Relaxed point defects in Ba2BiV3O11 (P21/c)

Each is one defect in a periodic cell, named by the atoms that it adds and removes. Nearby atoms may have rearranged, and its site needn't be the most stable one. Unless it was free, the lattice is the bulk crystal's, which may come from another functional.

One O vacancy (Ba16Bi8O87V24, net moment 2 μB), relaxed in r2SCAN:
135
Lattice="5.7059 -7.755 0.006 5.7059 7.755 0.006 0.0522 0 24.0715" pbc="T T T"
Ba 4.262 1.783 0.602
Ba 9.956 1.774 0.699
O 2.795 -0.53 1.345
O 5.699 4.241 1.252
O 5.818 7.305 1.337
O 8.23 -3.23 1.449
O 5.834 -0.73 1.436
O 8.476 -0.365 1.419
O 2.674 -3.522 1.57
O 1.56 1.883 1.933
O 6.906 1.846 2.002
V 1.478 0.128 2.151
V 7.08 0.052 2.243
V 6.933 3.634 2.186
V 7.579 -4.189 2.667
Ba 10.078 -1.794 3.195
Ba 4.142 -1.839 3.363
O 4.382 0.914 3.531
O 10.042 1.033 3.633
O 6.246 -3.667 3.654
O 1.465 -0.474 3.747
O 6.501 4.198 3.746
O 7.212 -0.533 3.828
O 3.248 3.475 3.894
O 3.453 -4.209 4.355
V 4.026 2.012 4.739
V 9.701 2.073 4.893
O 2.578 1.689 5.822
Bi 6.919 -3.894 5.871
O 8.384 1.528 5.914
O 5.404 2.33 5.876
Bi 6.939 3.873 5.926
O 5.388 -5.466 5.983
O 5.362 5.411 6.033
O 5.369 -2.294 6.052
Bi 6.854 -0.012 6.138
Bi 1.176 0.075 6.082
O 2.655 -1.57 6.204
O 8.326 -1.637 6.328
V 4.124 -1.774 7.178
V 9.857 -1.8 7.206
O 4.68 -0.294 7.71
O 10.397 -0.312 7.719
O 6.855 -4.24 8.184
O 1.715 0.46 8.206
O 7.385 0.461 8.248
O 6.856 3.442 8.253
O 3.917 -2.832 8.444
O 4.007 4.914 8.49
Ba 4.148 2.085 8.77
Ba 9.811 2.086 8.789
V 6.956 -3.677 9.786
V 1.413 -0.112 9.79
V 7.124 -0.11 9.837
V 6.946 4.071 9.828
O 7.003 -1.892 10.022
O 6.923 5.866 9.996
O 5.793 -7.145 10.511
O 5.615 -4.219 10.619
O 5.781 0.567 10.559
O 2.562 3.405 10.578
O 8.279 3.457 10.643
O 2.752 0.361 10.657
O 8.463 0.407 10.683
O 5.618 3.502 10.659
Ba 4.189 -1.974 11.407
Ba 9.897 -1.977 11.368
Ba 7.057 -5.776 12.627
Ba 7.084 1.985 12.668
O 8.707 -3.44 13.445
O 8.508 -0.396 13.369
O 2.804 -0.342 13.374
O 5.666 4.261 13.408
O 5.661 -3.532 13.502
O 3.008 -3.38 13.513
O 5.475 -0.594 13.531
O 5.486 7.201 13.497
O 9.968 1.901 14.043
O 4.347 1.902 14.074
V 4.147 0.125 14.239
V 9.844 0.121 14.218
V 4.338 3.696 14.241
V 4.309 -4.072 14.315
Ba 7.176 -2.071 15.259
Ba 7.12 5.703 15.266
O 7.294 2.815 15.579
O 7.356 -4.853 15.714
O 3.846 -0.457 15.823
O 9.575 -0.452 15.806
O 4.444 4.315 15.822
O 4.397 -3.546 15.932
O 0.887 0.343 16.346
O 6.593 0.287 16.378
V 1.418 1.81 16.933
V 7.113 1.792 16.872
O 8.615 1.646 17.828
Bi 4.41 -0.046 17.933
Bi 10.107 -0.012 17.929
O 2.895 1.604 17.903
O 5.834 2.319 17.958
O 5.846 -5.459 18.054
O 8.548 -1.545 18.144
Bi 4.271 3.853 18.137
O 2.861 -1.594 18.158
O 5.8 5.481 18.221
Bi 4.294 -3.916 18.267
O 5.784 -2.25 18.262
V 7.273 -2.08 19.227
V 7.261 5.657 19.226
O 7.797 -3.578 19.727
O 7.779 4.174 19.794
O 9.89 0.412 20.245
O 4.24 0.39 20.271
O 4.787 3.438 20.27
O 4.899 -4.321 20.454
O 7.054 -1.058 20.518
O 1.308 -1.023 20.463
Ba 1.516 1.812 20.81
Ba 7.153 1.783 20.867
V 10.041 -0.174 21.831
V 4.28 -0.215 21.855
V 4.487 3.996 21.856
V 4.451 -3.765 22.011
O 4.177 -1.997 22.061
O 4.422 5.786 22.06
O 3.103 3.351 22.535
O 5.635 -7.225 22.604
O 8.787 3.251 22.615
O 8.7 0.341 22.686
O 2.955 0.394 22.667
O 5.616 0.38 22.677
O 5.788 3.421 22.714
O 5.696 -4.127 23.07
Ba 1.501 -1.941 23.427
Ba 7.337 -1.896 23.415
